Relaxed structures: P4/nmm WO3(001) on I-42m Cu2WS4(001)

1 cell of WO3(001) on 1 of Cu2WS4(001), with [010] along [100]; the film is strained by +1.8% and +1.8% in the plane and −2.5% along its normal. The learned potential PET-MAD placed the film on the substrate, for up to three pairs of terminations. DFT then relaxed up to 6 Å on each side of the interface, with the rest of the substrate held and the rest of the film rigid, and the same atoms of each slab alone.

The interface (8 Cu, 36 O, 16 S and 16 W atoms), relaxed in r2SCAN+rVV10:
76
Lattice="5.3975 0 0 0 5.3975 0 0 0 56" pbc="T T F"
S 1.407 1.408 6.732
S 3.988 3.987 6.732
Cu 2.697 0 8.031
Cu 0 2.694 8.035
W 2.698 2.698 8.019
S 3.982 1.41 9.318
S 1.409 3.984 9.318
S 1.288 1.288 11.85
S 4.109 4.109 11.85
W 0 0 13.139
Cu 2.699 0 13.139
Cu 0 2.699 13.139
S 4.109 1.288 14.428
S 1.288 4.109 14.428
S 1.411 1.411 16.902
S 3.987 3.987 16.902
Cu 2.699 0 18.191
Cu 0 2.699 18.191
W 2.699 2.699 18.191
S 3.987 1.411 19.48
S 1.411 3.987 19.48
S 1.278 1.282 21.933
S 4.101 4.103 21.937
Cu 5.385 2.69 23.222
Cu 2.687 5.387 23.22
W 5.387 5.39 23.228
S 4.098 1.286 24.508
S 1.284 4.102 24.509
O 3.911 3.907 26.025
W 3.895 3.743 27.708
O 2.507 2.491 27.863
O 5.286 2.491 27.879
O 2.526 5.254 27.939
O 5.262 5.252 27.957
W 1.194 1.068 28.267
O 3.879 3.836 29.922
O 1.202 1.156 29.999
W 3.703 3.844 31.684
O 2.541 2.459 31.867
O 5.227 2.499 31.941
O 2.494 5.16 31.899
O 5.199 5.196 31.887
W 1.01 1.153 32.082
O 3.884 3.839 33.783
O 1.17 1.139 33.86
W 3.716 3.845 35.559
O 2.541 2.459 35.69
O 2.494 5.16 35.722
O 5.199 5.196 35.711
O 5.227 2.499 35.764
W 1.01 1.153 35.906
O 3.884 3.839 37.607
O 1.17 1.139 37.683
W 3.716 3.845 39.382
O 2.541 2.459 39.514
O 2.494 5.16 39.546
O 5.199 5.196 39.534
O 5.227 2.499 39.588
W 1.01 1.153 39.729
O 3.884 3.839 41.43
O 1.17 1.139 41.507
W 3.716 3.845 43.206
O 2.541 2.459 43.337
O 5.227 2.499 43.412
O 2.494 5.16 43.37
O 5.199 5.196 43.358
W 1.01 1.153 43.553
O 1.19 1.132 45.328
O 3.925 3.836 45.271
W 3.819 3.832 46.999
O 2.617 2.503 47.326
O 2.61 5.153 47.328
O 5.248 2.522 47.405
O 5.244 5.144 47.407
W 1.092 1.133 47.575
O 1.265 1.137 49.254

The strained slab of P4/nmm WO3(001) alone (36 O and 12 W atoms), relaxed in r2SCAN+rVV10:
48
Lattice="5.3975 0 0 0 5.3975 0 0 0 38.4" pbc="T T F"
O 3.842 3.856 7.584
W 3.991 3.854 9.264
O 2.47 2.487 9.514
O 5.234 2.463 9.452
O 2.471 5.223 9.518
O 5.235 5.244 9.456
W 1.266 1.156 9.853
O 3.868 3.851 11.505
O 1.183 1.159 11.584
W 3.696 3.858 13.266
O 2.534 2.473 13.456
O 5.221 2.513 13.53
O 2.488 5.174 13.488
O 5.193 5.21 13.476
W 1.004 1.167 13.672
O 1.164 1.153 15.449
O 3.878 3.853 15.373
W 3.71 3.859 17.148
O 2.534 2.473 17.28
O 2.488 5.174 17.312
O 5.193 5.21 17.3
O 5.221 2.513 17.354
W 1.004 1.167 17.495
O 3.878 3.853 19.196
O 1.164 1.153 19.273
W 3.71 3.859 20.972
O 2.534 2.473 21.103
O 2.488 5.174 21.136
O 5.193 5.21 21.124
O 5.221 2.513 21.178
W 1.004 1.167 21.319
O 3.878 3.853 23.02
O 1.164 1.153 23.096
W 3.71 3.859 24.795
O 2.534 2.473 24.927
O 5.193 5.21 24.947
O 5.221 2.513 25.001
O 2.488 5.174 24.959
W 1.004 1.167 25.142
O 1.183 1.146 26.917
O 3.919 3.85 26.861
W 3.813 3.846 28.588
O 2.61 2.517 28.916
O 2.604 5.167 28.918
O 5.241 2.536 28.994
O 5.237 5.159 28.997
W 1.086 1.147 29.164
O 1.259 1.151 30.844
